Relaxed structures from a DFT study of interstitial O in amorphous InGaZnO4 (cooled at 3 K/ps)

They can include metastable forms and reference structures, such as a clean host or a free molecule. Learned potentials proposed many of the starting structures, and made any amorphous part.

A periodic cell (Ga24In24O97Zn24), relaxed in r2SCAN:
169
Lattice="12.7568 0 0 0 12.7568 0 0 0 12.7568" pbc="T T T"
Zn 2.553 10.702 0.07
O 12.376 8.299 0.168
O 9.617 1.17 0.259
O 4.896 3.92 0.382
O 2.496 8.659 0.397
O 4.761 10.39 0.379
Ga 8.612 9.002 0.51
O 9.852 10.494 0.469
O 1.688 5.424 0.606
O 5.216 7.371 0.604
O 9.563 7.422 0.725
O 5.156 0.751 0.77
Zn 12.59 4.716 0.913
Ga 4.212 8.765 1.092
Zn 5.244 5.607 1.228
In 11.871 10.196 1.19
O 11.783 3.004 1.328
Ga 8.407 4.379 1.341
Zn 5.771 2.525 1.441
In 6.215 11.649 1.351
O 2.558 2.399 1.493
In 1.125 7.422 1.465
Zn 12.498 1.036 1.625
O 2.385 11.836 1.705
O 7.108 5.571 1.797
O 7.664 9.692 1.943
Zn 8.941 1.293 2.038
O 7.622 2.789 1.976
Zn 2.541 4.322 2.033
O 12.203 6.158 2.184
O 11.458 12.114 2.216
O 7.861 12.499 2.426
In 3.575 0.763 2.484
O 9.711 4.798 2.572
O 0.539 9.285 2.595
In 10.294 6.904 2.736
In 9.283 10.982 2.71
O 10.616 9.277 2.811
O 4.166 5.262 2.899
O 3.842 8.964 2.93
O 4.994 12.016 3.091
O 4.969 2.305 3.214
O 2.02 6.811 3.24
In 11.131 3.33 3.322
In 1.945 10.636 3.313
O 12.562 1.454 3.546
O 1.288 3.923 3.53
Ga 7.125 6.062 3.567
Ga 3.836 7.133 3.609
Zn 7.31 8.8 3.734
O 9.6 1.993 3.789
O 8.513 7.253 3.777
O 5.804 7.321 3.916
Zn 7.78 2.882 4.016
Ga 4.79 3.899 4.032
Zn 6.611 12.565 4.038
Ga 12.019 9.311 4.059
Ga 11.716 12.519 4.13
Zn 4.799 10.251 4.172
In 0.505 5.751 4.281
O 2.548 0.975 4.405
Ga 1.27 2.33 4.442
O 6.601 4.434 4.45
O 6.782 10.57 4.376
O 11.928 7.41 4.494
O 0.094 11.043 4.51
O 9.921 11.79 4.534
O 11.624 4.527 4.902
O 7.354 1.251 5.045
O 3.033 10.732 5.048
O 3.617 3.909 5.448
O 3.566 7.121 5.444
In 9.351 0.838 5.709
O 11.121 9.467 5.734
O 11.415 0.647 5.825
Zn 5.434 7.313 6.099
O 5.072 9.215 6.093
Zn 10.291 4.79 6.218
Ga 11.193 7.678 6.169
In 2.953 12.56 6.152
O 0.885 2.553 6.257
O 8.714 3.524 6.341
Ga 3.12 5.537 6.256
O 8.205 9.204 6.333
Zn 9.62 10.597 6.306
O 1.281 5.686 6.445
O 9.736 6.625 6.357
O 5.147 12.379 6.394
Zn 6.923 4.479 6.51
In 6.615 10.582 6.482
Zn 6.27 1.201 6.606
O 6.954 6.368 6.611
O 1.061 8.888 6.58
In 3.098 9.199 6.706
O 8.237 12.024 6.843
In 12.676 10.579 6.856
Ga 12.722 1.12 7.005
Ga 8.274 7.523 7.035
O 1.011 12.359 6.963
Zn 3.866 2.859 7.09
O 5.871 3.006 7.25
Zn 0.715 4.053 7.537
O 4.434 5.612 7.513
O 10.87 11.103 7.827
O 3.38 1.141 7.93
O 11.788 7.55 7.873
O 9.812 1.359 8.031
O 3.149 11.011 8.016
Ga 9.297 3.15 8.077
O 10.783 4.213 8.12
In 0.994 7.173 8.163
O 2.943 7.855 8.32
O 2.595 3.707 8.395
O 5.906 10.532 8.493
O 6.563 0.876 8.648
In 4.758 12.371 8.61
O 12.644 1.716 8.738
O 8.549 7.771 8.834
In 8.402 12.482 8.864
Ga 6.407 2.68 9.105
Ga 3.861 4.957 9.076
Zn 10.402 7.452 9.118
O 0.349 5.149 9.159
O 8.017 3.582 9.325
O 0.277 10.309 9.258
O 7.054 10.738 9.381
Ga 1.975 11.104 9.406
Ga 10.978 1.332 9.641
In 2.054 1.961 9.556
Ga 11.14 10.66 9.588
O 5.034 3.721 9.772
Ga 11.465 4.601 9.891
Zn 8.343 9.247 9.951
O 9.359 10.915 10.138
O 1.645 12.712 10.213
O 10.105 5.924 10.335
O 1.229 7.389 10.422
In 3.315 8.018 10.361
O 9.09 0.882 10.453
O 11.103 8.826 10.492
O 10.985 2.926 10.605
O 3.458 5.84 10.615
O 5.229 8.561 10.634
O 11.46 12.446 10.572
Zn 8.439 5.015 10.71
O 4.845 12.164 10.671
O 2.503 10.027 10.85
In 0.452 9.143 11.144
O 1.369 3.251 11.172
In 1.441 5.343 11.174
O 3.443 1.75 11.312
O 6.383 2.228 11.284
O 6.712 5.494 11.349
In 5.891 10.409 11.271
Ga 5.587 4.043 11.491
Ga 0.317 12.518 11.467
Ga 5.019 0.917 11.696
Zn 8.275 2.127 11.709
Zn 6.276 7.32 11.694
O 7.638 8.818 11.735
O 12.103 5.3 11.817
In 10.949 7.056 11.988
In 9.29 12.095 11.952
O 7.227 11.736 12.272
O 8.942 3.907 12.389
O 0.377 10.911 12.388
Ga 2.1 2.21 12.51
Zn 10.722 2.828 12.498
O 0.614 1.037 12.703

A periodic cell (Ga24In24O97Zn24), relaxed in HSE06:
169
Lattice="12.7568 0 0 0 12.7568 0 0 0 12.7568" pbc="T T T"
Zn 2.538 10.689 0.099
O 12.392 8.302 0.167
O 9.606 1.157 0.253
O 4.919 3.93 0.367
O 2.497 8.668 0.434
O 4.775 10.389 0.392
Ga 8.624 9.009 0.504
O 9.865 10.499 0.455
O 1.674 5.434 0.611
O 5.21 7.371 0.596
O 9.585 7.435 0.703
O 5.156 0.755 0.758
Zn 12.572 4.733 0.916
Ga 4.22 8.766 1.1
Zn 5.248 5.611 1.229
In 11.877 10.188 1.186
O 11.771 3.01 1.333
Ga 8.4 4.365 1.339
In 6.206 11.673 1.344
Zn 5.756 2.529 1.441
O 2.572 2.398 1.485
In 1.128 7.428 1.478
Zn 12.484 1.039 1.625
O 2.393 11.842 1.733
O 7.113 5.563 1.797
Zn 8.922 1.289 2.032
O 7.615 2.787 1.984
Zn 2.53 4.325 2.036
O 7.705 9.685 1.954
O 12.197 6.176 2.188
O 11.455 12.103 2.215
O 7.867 12.479 2.417
In 3.576 0.773 2.498
O 9.718 4.795 2.542
O 0.543 9.3 2.6
In 10.287 6.898 2.707
In 9.305 10.984 2.687
O 10.626 9.277 2.797
O 4.168 5.271 2.898
O 3.869 8.941 2.934
O 5.002 12.035 3.081
O 4.957 2.322 3.213
O 2.013 6.802 3.244
In 11.112 3.33 3.319
In 1.911 10.671 3.332
O 12.554 1.45 3.548
O 1.288 3.923 3.54
Ga 7.133 6.058 3.56
Ga 3.83 7.13 3.613
Zn 7.318 8.793 3.723
O 9.599 1.989 3.787
O 8.528 7.236 3.759
O 5.822 7.315 3.925
Zn 7.775 2.873 4.027
Ga 4.789 3.912 4.034
Zn 6.633 12.542 4.034
Ga 12.015 9.304 4.051
Ga 11.706 12.518 4.125
Zn 4.781 10.264 4.167
In 0.498 5.747 4.277
O 2.545 0.982 4.41
Ga 1.257 2.328 4.442
O 6.603 4.438 4.449
O 6.759 10.559 4.382
O 11.947 7.415 4.502
O 0.079 11.044 4.505
O 9.915 11.783 4.519
O 11.609 4.535 4.879
O 3.02 10.746 5.043
O 7.365 1.233 5.054
O 3.582 7.112 5.442
O 3.629 3.92 5.452
In 9.35 0.806 5.698
O 11.128 9.463 5.727
O 11.403 0.639 5.823
Zn 5.449 7.338 6.071
O 5.056 9.232 6.11
O 0.86 2.554 6.248
Zn 10.291 4.797 6.222
Ga 11.198 7.679 6.163
In 2.952 12.568 6.154
O 8.709 3.543 6.349
Ga 3.124 5.543 6.258
O 8.191 9.199 6.325
Zn 9.62 10.577 6.313
O 1.289 5.688 6.448
O 9.738 6.637 6.357
O 5.139 12.375 6.401
Zn 6.922 4.492 6.514
In 6.613 10.578 6.478
Zn 6.273 1.191 6.61
O 1.073 8.914 6.602
O 6.94 6.383 6.653
In 3.098 9.219 6.723
In 12.68 10.584 6.846
O 8.243 12.014 6.853
O 1.007 12.36 6.934
Ga 12.716 1.116 6.997
Ga 8.277 7.526 7.04
Zn 3.868 2.868 7.1
O 5.872 3.001 7.249
Zn 0.73 4.056 7.539
O 4.404 5.591 7.538
O 10.888 11.076 7.822
O 3.38 1.133 7.927
O 11.803 7.528 7.858
O 9.809 1.356 8.037
O 3.143 11.016 8.034
Ga 9.296 3.143 8.07
O 10.778 4.204 8.12
In 0.999 7.172 8.162
O 2.933 7.862 8.314
O 2.585 3.679 8.413
O 5.94 10.56 8.493
O 6.56 0.875 8.647
In 4.754 12.37 8.605
O 12.646 1.698 8.733
O 8.582 7.805 8.822
In 8.393 12.484 8.866
Ga 6.404 2.68 9.095
Ga 3.842 4.933 9.094
Zn 10.424 7.457 9.118
O 0.347 5.149 9.168
O 8.017 3.568 9.321
O 0.277 10.319 9.285
O 7.04 10.752 9.39
Ga 1.978 11.096 9.427
Ga 10.981 1.331 9.636
In 2.047 1.947 9.564
Ga 11.148 10.669 9.589
O 5.037 3.717 9.778
Ga 11.463 4.597 9.884
Zn 8.335 9.258 9.959
O 9.369 10.922 10.129
O 1.64 12.707 10.219
O 10.117 5.925 10.335
In 3.315 8.012 10.34
O 1.231 7.394 10.419
O 9.089 0.865 10.45
O 11.115 8.821 10.498
O 10.989 2.922 10.603
O 3.43 5.844 10.607
O 5.212 8.577 10.641
O 11.464 12.452 10.568
Zn 8.449 5.01 10.704
O 4.86 12.169 10.662
O 2.5 10.01 10.858
In 0.459 9.142 11.145
O 1.385 3.255 11.176
In 1.429 5.345 11.181
O 3.428 1.73 11.31
O 6.379 2.225 11.28
O 6.718 5.503 11.328
In 5.881 10.413 11.281
Ga 5.615 4.045 11.484
Ga 0.313 12.514 11.469
Ga 5.011 0.923 11.687
Zn 8.272 2.116 11.693
Zn 6.27 7.329 11.691
O 7.637 8.823 11.741
O 12.102 5.311 11.819
In 9.28 12.088 11.944
In 10.967 7.068 11.976
O 7.23 11.714 12.281
O 8.926 3.892 12.388
O 0.379 10.909 12.392
Ga 2.097 2.203 12.51
Zn 10.709 2.82 12.499
O 0.613 1.031 12.704

A periodic cell (Ga24In24O97Zn24, charge -1, net moment 1 μB), relaxed in r2SCAN:
169
Lattice="12.7568 0 0 0 12.7568 0 0 0 12.7568" pbc="T T T"
O 2.634 8.246 0.165
O 12.414 8.244 0.173
O 4.817 4.034 0.336
O 4.772 10.413 0.293
Ga 8.593 9 0.439
O 9.869 10.44 0.444
O 10.071 0.93 0.465
O 5.149 0.796 0.627
O 1.627 5.309 0.606
O 9.556 7.411 0.647
O 5.413 7.493 0.673
Zn 12.522 4.685 0.945
Ga 4.198 8.782 0.986
Zn 5.268 5.706 1.216
In 11.885 10.1 1.182
In 6.231 11.7 1.238
Zn 5.729 2.578 1.284
O 11.688 3.022 1.345
Ga 8.397 4.341 1.281
In 1.18 7.338 1.434
Zn 11.969 0.925 1.522
O 2.547 2.365 1.516
O 2.46 11.819 1.738
O 7.609 2.71 1.847
O 7.088 5.469 1.848
O 7.706 9.659 1.948
Zn 8.918 1.243 1.964
Zn 2.568 4.293 2.006
O 12.19 6.159 2.183
O 11.416 11.914 2.296
O 7.883 12.429 2.4
In 3.608 0.763 2.478
O 9.689 4.794 2.515
O 0.593 9.218 2.557
In 10.251 6.896 2.677
In 9.352 10.928 2.668
O 4.164 5.291 2.846
O 3.792 8.998 2.833
O 10.653 9.168 2.807
O 5.079 12.041 3.017
O 4.994 2.348 3.117
In 11.047 3.309 3.326
O 2.046 6.782 3.251
In 1.985 10.571 3.288
O 12.468 1.368 3.488
O 1.261 3.875 3.476
Ga 7.107 6.048 3.599
Ga 3.868 7.179 3.617
Zn 7.275 8.782 3.741
O 9.512 1.974 3.768
O 8.503 7.234 3.779
O 5.792 7.338 3.847
Zn 7.617 2.758 3.875
Ga 4.794 3.934 3.957
Ga 12.069 9.232 4.045
Zn 4.802 10.297 4.015
Zn 6.723 12.39 4.067
In 0.488 5.689 4.244
Ga 11.729 12.432 4.162
O 2.531 0.921 4.348
Ga 1.2 2.245 4.327
O 6.6 4.381 4.439
O 12.011 7.369 4.527
O 6.641 10.46 4.548
O 0.148 10.962 4.502
O 9.905 11.743 4.533
O 11.584 4.483 4.903
O 7.293 1.189 5.011
O 3.143 10.623 5.048
O 3.614 4.01 5.358
O 3.594 7.239 5.457
In 9.334 0.844 5.69
O 11.156 9.41 5.719
O 11.406 0.589 5.841
In 2.974 12.465 6.083
O 0.861 2.543 6.155
Ga 3.077 5.616 6.161
Ga 11.23 7.618 6.174
Zn 10.271 4.697 6.261
O 9.771 6.561 6.326
O 8.24 9.176 6.336
Zn 9.638 10.574 6.276
O 8.699 3.387 6.409
O 1.258 5.691 6.433
Zn 6.923 4.362 6.496
O 7.006 6.264 6.533
Zn 5.374 7.204 6.537
Zn 6.329 1.157 6.641
O 5.226 12.262 6.566
O 1.138 8.864 6.68
O 5.195 9.066 6.772
In 6.638 10.521 6.762
O 8.291 12.04 6.826
Ga 0.03 1.08 6.937
Zn 3.815 2.871 6.916
In 3.164 9.177 6.875
In 12.694 10.509 6.877
O 1.017 12.284 6.899
Ga 8.299 7.463 6.961
O 5.777 2.964 7.256
Zn 0.764 4.026 7.481
O 4.363 5.723 7.461
O 3.239 1.147 7.572
O 10.888 10.986 7.819
O 11.796 7.476 7.89
O 9.839 1.308 8.108
O 3.223 11.058 8.118
Ga 9.22 3.069 8.167
O 10.701 4.163 8.159
O 2.672 3.763 8.32
In 1.003 7.167 8.261
O 2.918 7.868 8.539
O 6.645 0.917 8.64
O 12.754 1.714 8.668
In 4.727 12.57 8.659
O 8.525 7.739 8.784
In 8.354 12.425 8.902
O 6.87 10.737 8.989
Ga 3.847 5.06 9.051
Zn 10.381 7.522 9.125
Ga 6.067 2.627 9.196
O 0.379 5.027 9.176
O 0.332 10.34 9.297
In 2.181 1.955 9.388
O 7.972 3.47 9.455
Ga 2.029 11.102 9.477
Ga 11.08 1.322 9.558
Ga 11.136 10.623 9.59
O 5.349 4.258 9.693
Zn 8.196 9.352 9.685
O 4.306 1.704 9.861
Ga 11.451 4.571 9.873
O 9.343 10.899 10.115
O 1.68 0.016 10.268
O 10.135 5.936 10.31
O 11.472 12.441 10.437
O 1.113 7.335 10.495
O 11.143 8.833 10.486
O 9.056 0.844 10.552
O 11.052 2.865 10.585
O 5.193 8.521 10.617
Zn 8.447 5.085 10.657
O 3.39 5.801 10.657
In 3.235 7.975 10.651
O 4.859 12.035 10.657
O 2.506 10.114 10.984
In 5.993 10.374 11.082
O 1.828 3.076 11.177
In 1.433 5.209 11.195
In 0.487 9.174 11.191
O 6.278 2.377 11.335
Zn 8.21 2.36 11.255
Ga 4.882 0.942 11.509
Ga 5.619 4.229 11.494
Ga 0.243 12.516 11.451
O 6.877 5.575 11.582
O 7.679 8.869 11.611
Zn 6.336 7.389 11.687
O 12.102 5.203 11.795
In 11.003 7.031 11.957
In 9.327 12.088 11.972
O 3.012 0.521 12.136
O 7.275 11.681 12.212
O 8.978 3.838 12.345
O 0.232 10.936 12.362
Zn 10.68 2.716 12.467
Ga 1.885 1.997 12.646
Zn 2.95 11.253 12.635
O 0.265 1.102 12.659

A periodic cell (Ga24In24O97Zn24, charge -1, net moment 1 μB), relaxed in HSE06:
169
Lattice="12.7568 0 0 0 12.7568 0 0 0 12.7568" pbc="T T T"
O 2.641 8.246 0.18
O 12.427 8.245 0.172
O 4.842 4.034 0.317
O 4.779 10.413 0.307
Ga 8.606 9.007 0.431
O 9.879 10.443 0.436
O 10.061 0.92 0.466
O 5.14 0.807 0.603
O 1.612 5.315 0.611
O 9.576 7.42 0.617
O 5.405 7.485 0.667
Zn 12.497 4.708 0.952
Ga 4.208 8.778 0.993
Zn 5.265 5.699 1.218
In 11.888 10.091 1.179
In 6.209 11.747 1.218
Zn 5.715 2.578 1.294
Ga 8.393 4.316 1.273
O 11.682 3.028 1.352
In 1.187 7.342 1.44
Zn 11.96 0.922 1.526
O 2.559 2.359 1.503
O 7.093 5.452 1.827
O 2.471 11.82 1.762
O 7.604 2.701 1.858
Zn 8.906 1.23 1.968
Zn 2.555 4.293 2.009
O 7.756 9.631 1.964
O 12.18 6.181 2.197
O 11.412 11.899 2.293
O 7.884 12.402 2.385
In 3.599 0.773 2.496
O 9.693 4.791 2.48
In 10.23 6.894 2.634
O 0.601 9.226 2.551
In 9.365 10.915 2.653
O 4.162 5.284 2.844
O 3.793 9 2.835
O 10.667 9.154 2.795
O 5.085 12.063 3.003
O 4.98 2.356 3.123
O 2.053 6.775 3.248
In 11.027 3.315 3.318
In 1.977 10.571 3.294
O 12.461 1.357 3.489
O 1.26 3.877 3.485
Ga 7.105 6.043 3.567
Ga 3.874 7.182 3.624
Zn 7.266 8.768 3.73
O 9.515 1.97 3.768
O 8.509 7.208 3.762
O 5.797 7.331 3.794
Zn 7.619 2.753 3.888
Ga 4.795 3.942 3.961
Ga 12.074 9.221 4.036
Zn 4.788 10.322 4.002
Zn 6.74 12.366 4.056
In 0.485 5.689 4.235
Ga 11.727 12.421 4.154
Ga 1.182 2.247 4.326
O 2.526 0.937 4.352
O 6.602 4.389 4.432
O 0.145 10.955 4.489
O 9.901 11.729 4.517
O 12.069 7.383 4.557
O 6.619 10.448 4.559
O 11.571 4.493 4.876
O 7.307 1.17 5.013
O 3.135 10.649 5.045
O 3.634 4.025 5.371
O 3.623 7.236 5.46
In 9.335 0.801 5.665
O 11.164 9.409 5.71
O 11.394 0.575 5.835
O 0.832 2.547 6.145
In 2.961 12.48 6.081
Ga 3.078 5.627 6.155
Ga 11.249 7.624 6.174
Zn 10.272 4.713 6.256
O 9.781 6.581 6.325
O 8.226 9.178 6.337
Zn 9.638 10.555 6.283
O 8.697 3.417 6.412
O 1.267 5.696 6.436
Zn 6.929 4.379 6.497
Zn 6.338 1.145 6.644
O 6.988 6.282 6.592
O 5.224 12.255 6.584
Zn 5.348 7.21 6.655
O 1.157 8.897 6.708
O 5.184 9.08 6.826
In 6.635 10.519 6.771
O 8.3 12.037 6.837
Ga 0.019 1.082 6.924
Zn 3.821 2.878 6.928
In 3.167 9.215 6.906
In 12.696 10.516 6.862
O 1.005 12.29 6.866
Ga 8.305 7.469 6.965
O 5.784 2.96 7.253
Zn 0.773 4.035 7.482
O 4.315 5.728 7.497
O 3.235 1.146 7.565
O 10.906 10.958 7.815
O 11.821 7.463 7.881
O 9.843 1.312 8.12
O 3.206 11.081 8.139
Ga 9.229 3.068 8.153
O 10.709 4.158 8.153
O 2.659 3.739 8.332
In 1.018 7.181 8.267
O 6.639 0.912 8.641
O 2.91 7.901 8.554
O 0.007 1.705 8.657
In 4.713 12.583 8.655
O 8.561 7.761 8.774
In 8.347 12.422 8.908
O 6.891 10.731 8.997
Ga 3.819 5.031 9.073
Zn 10.408 7.516 9.118
Ga 6.073 2.626 9.185
O 0.381 5.028 9.192
O 0.332 10.358 9.326
In 2.174 1.943 9.395
O 7.976 3.47 9.438
Ga 11.097 1.329 9.546
Ga 2.027 11.111 9.507
Ga 11.149 10.634 9.591
O 5.327 4.239 9.696
Zn 8.214 9.357 9.699
O 4.291 1.692 9.858
Ga 11.454 4.566 9.867
O 9.364 10.907 10.116
O 1.69 0.021 10.297
O 10.152 5.934 10.308
O 11.481 12.457 10.426
O 1.112 7.348 10.497
O 11.153 8.829 10.487
O 9.037 0.82 10.556
O 11.052 2.862 10.581
Zn 8.461 5.084 10.646
O 5.175 8.533 10.64
O 4.883 12.039 10.643
O 3.356 5.805 10.651
In 3.228 7.975 10.659
O 2.499 10.11 11
In 5.991 10.374 11.081
Zn 8.212 2.357 11.224
O 1.819 3.072 11.179
In 1.419 5.21 11.205
In 0.485 9.179 11.192
O 6.28 2.37 11.303
Ga 4.897 0.941 11.491
Ga 5.648 4.22 11.485
O 6.879 5.582 11.541
Ga 0.238 12.514 11.454
O 7.677 8.876 11.615
Zn 6.336 7.396 11.693
O 12.1 5.216 11.802
In 11.023 7.044 11.938
In 9.316 12.083 11.972
O 3 0.505 12.129
O 7.276 11.658 12.223
O 8.967 3.818 12.338
O 0.219 10.934 12.363
Zn 10.676 2.705 12.468
Ga 1.872 1.999 12.646
O 0.267 1.092 12.668
Zn 2.944 11.222 12.664

A periodic cell (Ga24In24O97Zn24, charge -2), relaxed in r2SCAN:
169
Lattice="12.7568 0 0 0 12.7568 0 0 0 12.7568" pbc="T T T"
O 2.631 8.243 0.152
O 12.421 8.251 0.175
O 4.771 10.43 0.292
O 4.828 4.042 0.363
Ga 8.595 9.006 0.436
O 9.881 10.433 0.449
O 10.076 0.923 0.474
O 1.627 5.321 0.607
O 5.308 0.803 0.678
O 9.56 7.412 0.655
O 5.406 7.51 0.682
Zn 12.527 4.679 0.949
Ga 4.185 8.805 0.973
Zn 5.28 5.72 1.225
In 11.899 10.111 1.174
In 6.262 11.703 1.243
Zn 5.781 2.592 1.301
O 11.68 3.022 1.344
Ga 8.423 4.35 1.296
In 1.184 7.34 1.435
Zn 11.992 0.92 1.503
O 2.518 2.382 1.555
O 2.46 11.814 1.732
O 7.654 2.728 1.884
O 7.104 5.476 1.854
Zn 8.935 1.241 1.983
Zn 2.575 4.298 1.999
O 7.721 9.65 1.96
O 12.196 6.161 2.182
O 11.423 11.915 2.297
In 3.643 0.762 2.398
O 7.907 12.426 2.426
O 9.709 4.801 2.534
O 0.601 9.225 2.557
In 10.26 6.903 2.681
In 9.366 10.922 2.672
O 3.794 8.994 2.828
O 10.665 9.168 2.807
O 4.17 5.301 2.854
O 5.086 12.029 3.021
O 5.013 2.355 3.124
In 11.07 3.3 3.335
O 2.045 6.788 3.259
In 1.991 10.59 3.284
O 12.486 1.363 3.473
O 1.249 3.886 3.467
Ga 7.114 6.053 3.607
Ga 3.872 7.182 3.617
O 9.531 1.972 3.794
O 8.51 7.237 3.787
Zn 7.282 8.785 3.755
Zn 7.638 2.765 3.906
O 5.799 7.342 3.852
Ga 4.8 3.936 3.958
Ga 12.08 9.23 4.043
Zn 4.805 10.295 4.001
Zn 6.718 12.395 4.074
Ga 11.734 12.438 4.159
O 2.565 0.904 4.31
Ga 1.245 2.234 4.279
In 0.489 5.686 4.252
O 6.605 4.39 4.451
O 12.008 7.364 4.523
O 0.147 10.961 4.501
O 9.917 11.74 4.542
O 6.64 10.46 4.558
O 11.581 4.483 4.917
O 7.299 1.188 5.028
O 3.148 10.613 5.046
O 3.619 4.012 5.361
O 3.599 7.233 5.459
In 9.339 0.833 5.708
O 11.152 9.401 5.713
O 11.417 0.607 5.832
O 0.912 2.54 6.108
In 2.996 12.468 6.066
Ga 3.07 5.612 6.162
Ga 11.223 7.612 6.168
Zn 10.26 4.69 6.269
O 9.761 6.557 6.316
O 8.236 9.171 6.329
Zn 9.636 10.568 6.276
O 8.681 3.392 6.422
O 1.254 5.675 6.442
Zn 6.902 4.359 6.517
O 6.996 6.261 6.557
Zn 5.363 7.198 6.566
O 5.232 12.255 6.577
Zn 6.319 1.162 6.654
O 1.131 8.852 6.651
O 5.194 9.06 6.787
In 6.634 10.52 6.77
O 8.293 12.032 6.839
Ga 0.07 1.093 6.895
Zn 3.799 2.863 6.918
In 3.158 9.176 6.862
In 12.695 10.505 6.863
O 1.025 12.281 6.867
Ga 8.295 7.461 6.962
O 5.76 2.964 7.274
Zn 0.764 3.988 7.499
O 4.342 5.722 7.475
O 3.245 1.136 7.567
O 10.89 10.999 7.798
O 11.785 7.461 7.883
O 9.821 1.312 8.117
O 3.224 11.043 8.1
Ga 9.193 3.072 8.184
O 10.667 4.175 8.172
O 2.662 3.741 8.336
In 0.993 7.162 8.262
O 2.901 7.88 8.535
O 6.636 0.912 8.638
O 12.743 1.823 8.587
In 4.717 12.559 8.682
O 8.527 7.741 8.779
In 8.343 12.427 8.919
O 6.871 10.727 8.996
Ga 3.829 5.045 9.062
Zn 10.38 7.518 9.13
Ga 6.03 2.603 9.235
O 0.366 5.03 9.176
O 0.306 10.273 9.247
In 2.194 1.924 9.426
Ga 1.987 11.095 9.425
Ga 11.128 1.348 9.501
O 7.956 3.47 9.476
Ga 11.143 10.631 9.571
O 5.333 4.259 9.704
Zn 8.202 9.348 9.698
O 4.308 1.687 9.866
Ga 11.441 4.574 9.877
O 9.357 10.891 10.106
O 1.529 12.754 10.061
O 10.124 5.936 10.321
O 11.455 12.474 10.399
O 1.098 7.334 10.494
O 11.13 8.82 10.49
O 8.986 0.83 10.58
O 11.047 2.858 10.574
In 3.219 7.99 10.648
O 5.183 8.52 10.625
Zn 8.441 5.075 10.671
O 3.376 5.813 10.656
O 4.874 12.037 10.682
O 2.48 10.136 10.958
In 5.995 10.369 11.094
O 1.826 3.079 11.192
In 1.426 5.2 11.198
In 0.481 9.181 11.184
O 6.245 2.39 11.34
Zn 8.174 2.354 11.284
Ga 0.264 12.542 11.397
Ga 5.61 4.227 11.508
Ga 4.79 0.933 11.591
O 6.87 5.574 11.592
O 7.691 8.832 11.606
Zn 6.325 7.385 11.694
O 12.094 5.203 11.8
In 11.005 7.039 11.959
In 9.352 12.083 11.967
O 3.029 0.565 12.181
O 7.326 11.586 12.238
O 0.157 10.955 12.304
O 8.98 3.833 12.355
Zn 10.684 2.693 12.456
O 0.261 1.11 12.631
Zn 2.995 11.376 12.572
Ga 1.928 1.956 12.653
